Relaxed surfaces of Nb2PdSn (Immm)

Miller indices refer to the conventional cell with roughly a = 3.8 Å, b = 4.2 Å, c = 9.1 Å. A slab's termination, or an adsorbate's site, needn't be the most stable one. Unless it was free, the lattice is the bulk crystal's, which may come from another functional.

A (010) slab (14 Nb, 7 Pd and 7 Sn atoms), relaxed in r2SCAN:
28
Lattice="3.7859 0 0 0 9.0874 0 0 0 27.0922" pbc="T T F"
Sn 1.893 4.544 7.343
Nb 0 2.189 7.499
Nb 0 6.898 7.499
Pd 1.893 0 7.556
Nb 1.893 2.304 9.42
Pd 0 4.544 9.426
Nb 1.893 6.784 9.42
Sn 0 0 9.51
Pd 1.893 0 11.489
Nb 0 2.269 11.503
Sn 1.893 4.544 11.492
Nb 0 6.818 11.503
Sn 0 0 13.546
Nb 1.893 2.29 13.546
Pd 0 4.544 13.546
Nb 1.893 6.797 13.546
Pd 1.893 0 15.604
Nb 0 2.269 15.589
Sn 1.893 4.544 15.601
Nb 0 6.818 15.589
Sn 0 0 17.582
Nb 1.893 2.304 17.672
Pd 0 4.544 17.666
Nb 1.893 6.784 17.672
Pd 1.893 0 19.536
Nb 0 2.189 19.593
Nb 0 6.898 19.593
Sn 1.893 4.544 19.749
